Relaxed structures: C2/m NbTe2(20-1) on Pnnm CrB4(001)

3 cells of NbTe2(20-1) on 4 of CrB4(001), with [010] along [210]; the film is strained by −1.4% and −3.1% in the plane and +2.1% along its normal. The learned potential PET-MAD placed the film on the substrate, for up to three pairs of terminations. DFT then relaxed up to 6 Å on each side of the interface, with the rest of the substrate held and the rest of the film rigid, and the same atoms of each slab alone.

The interface (112 B, 28 Cr, 18 Nb and 36 Te atoms), relaxed in r2SCAN+rVV10:
194
Lattice="9.4122 5.4516 0 -9.4122 5.4516 0 0 0 34.56" pbc="T T F"
B -0.994 1.749 6.542
B -3.705 3.704 6.539
B 1.001 3.704 6.539
B 5.707 3.704 6.539
B -5.7 7.2 6.542
B -0.994 7.2 6.542
B 3.712 7.2 6.542
B 1.001 9.155 6.539
Cr 0.002 0 6.564
B 0.652 2.087 6.617
B -5.357 3.367 6.619
B -0.65 3.367 6.619
B 4.056 3.367 6.619
Cr -4.705 5.452 6.564
Cr 0.002 5.452 6.564
Cr 4.708 5.452 6.564
B -4.054 7.538 6.617
B 0.652 7.538 6.617
B 5.358 7.538 6.617
B -0.65 8.819 6.619
B 1.283 0.981 7.817
B -5.988 4.471 7.817
B -1.282 4.471 7.817
B 3.424 4.471 7.817
B -7.791 4.74 7.79
B -3.085 4.74 7.79
B 1.622 4.74 7.79
B 6.328 4.74 7.79
B -6.33 6.162 7.783
B -1.624 6.162 7.783
B 3.082 6.162 7.783
B 7.789 6.162 7.783
B -3.423 6.433 7.817
B 1.283 6.433 7.817
B 5.989 6.433 7.817
B -1.282 9.923 7.817
Cr -2.351 2.726 7.871
Cr 2.355 2.726 7.871
Cr -2.351 8.177 7.871
Cr 2.355 8.177 7.871
Cr 0.001 0.001 9.277
B -1.078 1.735 9.263
B 0.756 2.022 9.263
B -5.462 3.431 9.263
B -0.756 3.431 9.263
B 3.95 3.431 9.263
B -3.627 3.717 9.263
B 1.079 3.717 9.263
B 5.785 3.717 9.263
Cr -4.705 5.452 9.277
Cr 0.001 5.452 9.277
Cr 4.708 5.452 9.277
B -5.784 7.187 9.263
B -1.078 7.187 9.263
B 3.628 7.187 9.263
B -3.95 7.473 9.263
B 0.756 7.473 9.263
B 5.462 7.473 9.263
B -0.756 8.882 9.263
B 1.079 9.169 9.263
B 1.292 0.982 10.67
Cr -2.353 2.726 10.67
Cr 2.353 2.726 10.67
B -5.998 4.47 10.67
B -1.292 4.47 10.67
B 3.414 4.47 10.67
B -7.827 4.734 10.67
B -3.121 4.734 10.67
B 1.585 4.734 10.67
B 6.291 4.734 10.67
B -6.291 6.169 10.67
B -1.585 6.169 10.67
B 3.121 6.169 10.67
B 7.827 6.169 10.67
B -3.414 6.434 10.67
B 1.292 6.434 10.67
B 5.998 6.434 10.67
Cr -2.353 8.177 10.67
Cr 2.353 8.177 10.67
B -1.292 9.921 10.67
B -1.062 1.73 12.079
B 0.773 2.01 12.094
B -0.754 3.434 12.074
B 3.932 3.443 12.078
B -5.491 3.453 12.124
B -3.66 3.704 12.076
B 1.076 3.72 12.118
B 5.767 3.722 12.082
Cr -4.715 5.447 12.089
Cr 0.007 5.448 12.082
Cr -9.402 5.453 12.072
Cr 4.697 5.456 12.081
B -5.787 7.181 12.098
B -1.042 7.196 12.069
B 3.635 7.192 12.109
B -3.957 7.465 12.071
B 0.785 7.455 12.092
B 5.47 7.454 12.085
B -0.758 8.9 12.072
B 1.082 9.169 12.098
Cr -2.356 8.173 13.426
B 1.293 0.976 13.548
Cr -2.36 2.73 13.48
Cr 2.361 2.73 13.531
B -1.315 4.478 13.474
B 3.4 4.487 13.526
B -3.123 4.732 13.486
B 6.328 4.757 13.545
B 7.8 6.148 13.533
B -1.606 6.152 13.479
B -3.402 6.412 13.477
B 5.993 6.443 13.519
B -1.286 9.925 13.507
B -5.963 4.465 13.625
B 1.579 4.739 13.641
B -7.776 4.761 13.574
B -6.296 6.151 13.581
B 3.102 6.157 13.587
B 1.293 6.421 13.561
Cr 2.354 8.179 13.562
B -0.716 3.364 14.678
B 4.093 3.398 14.676
B -1.034 7.227 14.729
B -3.99 7.542 14.662
B 0.623 2.057 14.769
B -3.668 3.702 14.823
Cr 4.731 5.437 14.814
Cr -0.106 5.463 14.836
Cr 9.397 5.454 14.793
B -5.688 7.243 14.838
B 3.745 7.183 14.848
B 0.638 7.543 14.752
B 5.443 7.518 14.845
B -0.708 8.824 14.769
B 0.982 9.166 14.8
B -1.074 1.723 14.875
B 5.809 3.693 14.895
Cr -4.603 5.483 14.877
B -5.383 3.374 15.016
B 0.936 3.684 14.985
Te -2.435 4.991 16.755
Te 6.788 6.684 16.93
Te -2.556 8.667 17.036
Te -5.642 6.76 17.106
Te 3.833 4.94 17.162
Te 0.624 6.526 17.297
Te 0.552 10.579 17.322
Te 0.649 3.128 17.543
Te 3.678 8.591 17.603
Nb -1.929 3.131 18.776
Nb 7.643 4.892 19.024
Nb -4.354 5.257 18.992
Nb -1.707 6.893 18.963
Nb 1.201 8.562 18.983
Nb 2.071 1.363 19.138
Nb 4.865 3.091 19.079
Nb 4.992 6.474 19.118
Nb 2.119 4.818 19.171
Te -0.412 1.401 20.511
Te -0.401 4.894 20.461
Te -3.649 3.157 20.811
Te -6.647 4.821 20.79
Te 2.723 6.836 20.821
Te -0.596 8.604 20.975
Te 2.85 3.062 21.116
Te 5.862 4.874 21.112
Te -3.523 6.79 21.061
Te -2.452 4.786 24.011
Te 0.685 6.603 24.011
Te 3.823 8.42 24.011
Te 0.607 3.105 24.068
Te 3.745 4.923 24.068
Te 6.882 6.74 24.068
Te -5.609 6.64 24.543
Te -2.472 8.457 24.543
Te 0.665 10.274 24.543
Nb -4.347 4.438 25.949
Nb -1.209 6.255 25.949
Nb 1.928 8.072 25.949
Nb -1.432 3.013 26.022
Nb 1.705 4.83 26.022
Nb 4.843 6.647 26.022
Nb 1.474 1.589 26.083
Nb 4.612 3.406 26.083
Nb 7.749 5.223 26.083
Te -6.669 4.831 27.538
Te -3.532 6.649 27.538
Te -0.394 8.466 27.538
Te -0.415 1.229 28.031
Te -3.491 2.943 27.983
Te 2.723 3.046 28.031
Te -0.354 4.761 27.983
Te 5.86 4.863 28.031
Te 2.784 6.578 27.983

The strained slab of C2/m NbTe2(20-1) alone (18 Nb and 36 Te atoms), relaxed in r2SCAN+rVV10:
54
Lattice="9.4122 5.4516 0 -9.4122 5.4516 0 0 0 24" pbc="T T F"
Te 0.201 2.852 6.543
Te 3.321 4.66 6.548
Te 6.446 6.463 6.543
Te -6.113 6.573 6.572
Te -3.012 8.368 6.574
Te 0.133 10.219 6.63
Te -2.972 4.687 7.012
Te 0.17 6.514 7.016
Te 3.297 8.324 7.019
Nb -1.72 2.509 8.499
Nb 1.413 4.338 8.527
Nb 4.546 6.149 8.525
Nb 1.29 1.111 8.56
Nb 4.34 2.881 8.567
Nb 7.403 4.649 8.56
Nb -5.279 5.059 8.633
Nb -2.144 6.87 8.632
Nb 0.991 8.697 8.649
Te -4.019 2.896 10.078
Te -0.895 4.703 10.081
Te 2.247 6.534 10.088
Te -0.826 0.959 10.46
Te 2.309 2.809 10.528
Te 5.425 4.61 10.526
Te -7.179 4.759 10.581
Te -4.05 6.565 10.58
Te -0.924 8.375 10.579
Te -2.832 4.453 13.397
Te 0.306 6.27 13.397
Te 3.443 8.087 13.397
Te 0.228 2.772 13.455
Te 3.365 4.589 13.455
Te 6.503 6.407 13.455
Te -5.989 6.306 13.93
Te -2.851 8.124 13.93
Te 0.286 9.941 13.93
Nb -4.726 4.104 15.336
Nb -1.589 5.922 15.336
Nb 1.549 7.739 15.336
Nb -1.812 2.68 15.409
Nb 1.326 4.497 15.409
Nb 4.463 6.314 15.409
Nb 1.095 1.256 15.47
Nb 4.232 3.073 15.47
Nb 7.37 4.89 15.47
Te -7.048 4.498 16.924
Te -3.911 6.316 16.924
Te -0.774 8.133 16.924
Te -0.794 0.896 17.417
Te -3.87 2.61 17.37
Te 2.343 2.713 17.417
Te -0.733 4.428 17.37
Te 5.481 4.53 17.417
Te 2.405 6.245 17.37
